Relaxed structures: Fm-3m CaF2(110) on I4/mcm AgAuF4(110)

2 cells of CaF2(110) on 1 of AgAuF4(110), with [1-12] along [1-11]; the film is strained by +3.6% and −0.5% in the plane and −1.6% along its normal. The learned potential PET-MAD placed the film on the substrate, for up to three pairs of terminations. DFT then relaxed up to 6 Å on each side of the interface, with the rest of the substrate held and the rest of the film rigid, and the same atoms of each slab alone.

The interface (12 Ag, 12 Au, 20 Ca and 88 F atoms), relaxed in r2SCAN+rVV10:
132
Lattice="6.7072 0 0 -1.9926 6.4043 0 0 0 56" pbc="T T F"
Ag 4.521 1.568 6.881
F 2.365 0.949 7.053
F -0.034 2.221 7.061
Au 1.173 1.593 8.467
F 3.889 2.894 8.731
F 1.647 4.414 8.721
Au 3.541 4.793 8.739
F -1.272 5.17 8.73
F 5.193 0.291 8.758
F 2.337 0.911 9.877
F 0.031 2.292 9.887
Ag 0.188 4.803 10.599
Ag 4.532 1.603 10.729
F 4.665 3.996 11.324
F 2.409 5.611 11.324
F 5.947 1.302 12.695
Au 1.179 1.601 12.695
F 3.117 1.901 12.695
F 0.889 3.541 12.695
Au 3.536 4.803 12.695
F -0.524 6.065 12.695
F 4.65 3.983 14.086
F 2.422 5.624 14.086
Ag 4.532 1.601 14.684
Ag 0.182 4.803 14.684
F 2.293 0.781 15.281
F 0.064 2.421 15.281
F 5.239 0.339 16.672
Au 1.179 1.601 16.672
F 3.826 2.863 16.672
F 1.597 4.504 16.672
Au 3.536 4.803 16.672
F -1.233 5.103 16.672
F 2.293 0.781 18.062
F 0.064 2.421 18.062
Ag 4.532 1.601 18.66
Ag 0.182 4.803 18.66
F 4.65 3.983 19.257
F 2.422 5.624 19.257
F 5.947 1.302 20.648
Au 1.179 1.601 20.648
F 3.117 1.901 20.648
F 0.889 3.541 20.648
Au 3.536 4.803 20.648
F -0.524 6.065 20.648
F 4.65 3.983 22.038
F 2.422 5.624 22.038
Ag 4.532 1.601 22.636
Ag 0.182 4.803 22.636
F 2.293 0.781 23.234
F 0.064 2.421 23.234
F 5.239 0.339 24.624
Au 1.179 1.601 24.624
F 3.826 2.863 24.624
F 1.597 4.504 24.624
Au 3.536 4.803 24.624
F -1.233 5.103 24.624
F 2.393 0.807 25.919
F 0.082 2.387 26.045
Ag 0.089 4.746 26.589
Ag 4.494 1.503 26.736
F 4.626 3.887 27.344
F 2.236 5.23 27.292
F -1.035 6.386 27.852
F 2.92 1.736 28.7
Au 3.574 4.863 28.669
F 5.762 1.648 28.754
Au 0.981 1.701 28.76
F 0.988 3.352 29.801
F 2.542 5.886 29.959
F 4.887 4.649 30.08
Ag 0.228 5.759 30.168
F 1.076 0.358 31.931
F 1.2 5.059 32.149
F 5.676 1.799 32.171
Ca 1.103 2.721 32.214
F 3.261 3.537 32.184
Ca 3.498 5.874 32.159
Ca 4.471 2.674 33.904
F 4.354 0.273 33.977
F 2.183 1.837 34.001
F 0.009 3.522 34.02
F 4.621 5.13 33.957
Ca 0.122 5.905 33.983
F 3.374 3.504 35.831
F 1.004 0.295 35.88
F 5.564 1.87 35.851
Ca 1.111 2.688 35.885
F 1.223 5.084 35.87
Ca 3.474 5.891 35.87
F 4.362 0.297 37.745
F 2.217 1.877 37.746
Ca 4.468 2.687 37.746
F 0.013 3.5 37.745
F 4.575 5.079 37.746
Ca 0.118 5.89 37.746
F 1.009 0.297 39.633
F 5.571 1.877 39.634
Ca 1.114 2.687 39.634
F 3.366 3.5 39.633
F 1.221 5.079 39.634
Ca 3.471 5.89 39.634
F 4.362 0.297 41.521
F 2.217 1.877 41.522
Ca 4.468 2.687 41.522
F 0.013 3.5 41.521
F 4.575 5.079 41.522
Ca 0.118 5.89 41.522
F 1.009 0.297 43.41
F 5.571 1.877 43.41
Ca 1.114 2.687 43.411
F 3.366 3.5 43.41
F 1.221 5.079 43.41
Ca 3.471 5.89 43.411
F 4.367 0.295 45.31
F 2.22 1.877 45.309
Ca 4.469 2.687 45.271
F 0.017 3.497 45.31
F 4.577 5.079 45.309
Ca 0.119 5.889 45.271
F 1.006 0.3 47.163
F 5.58 1.872 47.161
F 3.363 3.503 47.163
F 1.231 5.074 47.161
Ca 1.117 2.685 47.263
Ca 3.475 5.887 47.263
Ca 4.473 2.685 48.91
Ca 0.123 5.887 48.91
F 4.319 0.332 49.081
F 2.28 1.835 49.08
F -0.031 3.534 49.081
F 4.637 5.037 49.08

The strained slab of Fm-3m CaF2(110) alone (20 Ca and 40 F atoms), relaxed in r2SCAN+rVV10:
60
Lattice="6.7072 0 0 -1.9926 6.4043 0 0 0 30.24" pbc="T T F"
F 0.96 0.312 6.636
F 5.619 1.819 6.638
F 3.317 3.514 6.636
F 1.269 5.021 6.637
Ca 1.113 2.667 6.788
Ca 3.47 5.869 6.788
Ca 4.466 2.668 8.447
Ca 0.116 5.87 8.447
F 4.356 0.28 8.541
F 2.219 1.853 8.542
F 0.006 3.482 8.541
F 4.576 5.056 8.542
F 1.006 0.277 10.396
F 5.565 1.859 10.397
Ca 1.11 2.668 10.43
F 3.364 3.479 10.396
F 1.215 5.061 10.397
Ca 3.467 5.871 10.43
F 4.356 0.279 12.288
F 2.211 1.858 12.289
Ca 4.462 2.669 12.289
F 0.007 3.481 12.288
F 4.569 5.06 12.289
Ca 0.112 5.871 12.289
F 1.003 0.279 14.176
F 5.565 1.858 14.177
Ca 1.108 2.669 14.177
F 3.36 3.481 14.176
F 1.215 5.06 14.177
Ca 3.465 5.871 14.177
F 4.356 0.279 16.064
F 2.211 1.858 16.065
Ca 4.462 2.669 16.066
F 0.007 3.481 16.064
F 4.569 5.06 16.065
Ca 0.112 5.871 16.066
F 1.003 0.279 17.953
F 5.565 1.858 17.954
Ca 1.108 2.669 17.954
F 3.36 3.481 17.953
F 1.215 5.06 17.954
Ca 3.465 5.871 17.954
Ca 4.463 2.669 19.814
Ca 0.113 5.871 19.814
F 4.361 0.276 19.853
F 2.213 1.859 19.852
F 0.011 3.479 19.853
F 4.571 5.061 19.852
F 1 0.282 21.706
F 5.574 1.854 21.704
F 3.357 3.484 21.706
F 1.224 5.056 21.704
Ca 1.111 2.667 21.806
Ca 3.469 5.869 21.806
Ca 4.467 2.666 23.453
Ca 0.117 5.869 23.453
F 4.312 0.314 23.624
F 2.273 1.816 23.623
F -0.037 3.516 23.624
F 4.631 5.018 23.623
